Relaxed structures: Fm-3m Pd(100) on I-42d MgSiAs2(110)

12 cells of Pd(100) on 2 of MgSiAs2(110), with [011] along [1-10]; the film is strained by +0.9% and −3.2% in the plane and +1.8% along its normal. The learned potential PET-MAD placed the film on the substrate, for up to three pairs of terminations. DFT then relaxed up to 6 Å on each side of the interface, with the rest of the substrate held and the rest of the film rigid, and the same atoms of each slab alone.

The strained slab of Fm-3m Pd(100) alone (Pd72), relaxed in r2SCAN+rVV10:
72
Lattice="5.1411 6.5733 0 -8.4044 6.5733 0 0 0 23.04" pbc="T T F"
Pd -1.459 1.722 6.613
Pd -3.561 3.365 6.613
Pd 0.265 3.907 6.614
Pd -5.663 5.007 6.614
Pd -1.836 5.551 6.613
Pd 1.97 6.105 6.614
Pd -7.755 6.663 6.615
Pd -3.938 7.196 6.613
Pd -0.131 7.748 6.614
Pd -6.034 8.843 6.613
Pd -2.232 9.392 6.614
Pd -4.329 11.039 6.615
Pd 0.453 1.997 8.569
Pd -1.649 3.639 8.567
Pd 2.169 4.186 8.569
Pd -3.751 5.279 8.565
Pd 0.066 5.828 8.567
Pd 3.877 6.381 8.568
Pd -5.848 6.927 8.568
Pd -2.036 7.47 8.569
Pd 1.775 8.022 8.569
Pd -4.133 9.118 8.571
Pd -0.327 9.664 8.57
Pd -2.426 11.314 8.568
Pd -1.458 1.723 10.535
Pd -3.56 3.365 10.535
Pd 0.259 3.911 10.536
Pd -5.66 5.01 10.535
Pd -1.843 5.552 10.535
Pd 1.969 6.104 10.536
Pd -7.761 6.654 10.536
Pd -3.943 7.197 10.535
Pd -0.132 7.746 10.536
Pd -6.043 8.842 10.537
Pd -2.233 9.391 10.536
Pd -4.332 11.037 10.536
Pd 0.45 1.995 12.499
Pd -1.652 3.638 12.499
Pd 2.163 4.186 12.499
Pd -3.753 5.282 12.499
Pd 0.062 5.829 12.499
Pd 3.877 6.377 12.499
Pd -5.854 6.925 12.499
Pd -2.039 7.473 12.499
Pd 1.776 8.021 12.499
Pd -4.14 9.116 12.499
Pd -0.325 9.664 12.499
Pd -2.426 11.307 12.499
Pd -1.461 1.717 14.469
Pd -3.562 3.36 14.469
Pd 0.253 3.908 14.469
Pd -5.663 5.003 14.469
Pd -1.848 5.551 14.469
Pd 1.966 6.099 14.469
Pd -7.764 6.647 14.469
Pd -3.95 7.194 14.469
Pd -0.135 7.742 14.469
Pd -6.051 8.838 14.469
Pd -2.236 9.386 14.469
Pd -4.337 11.029 14.469
Pd 0.446 1.991 16.427
Pd -1.655 3.634 16.427
Pd 2.16 4.182 16.427
Pd -3.756 5.278 16.427
Pd 0.058 5.825 16.427
Pd 3.873 6.373 16.427
Pd -5.857 6.921 16.427
Pd -2.043 7.469 16.427
Pd 1.772 8.017 16.427
Pd -4.144 9.112 16.427
Pd -0.329 9.66 16.427
Pd -2.43 11.303 16.427
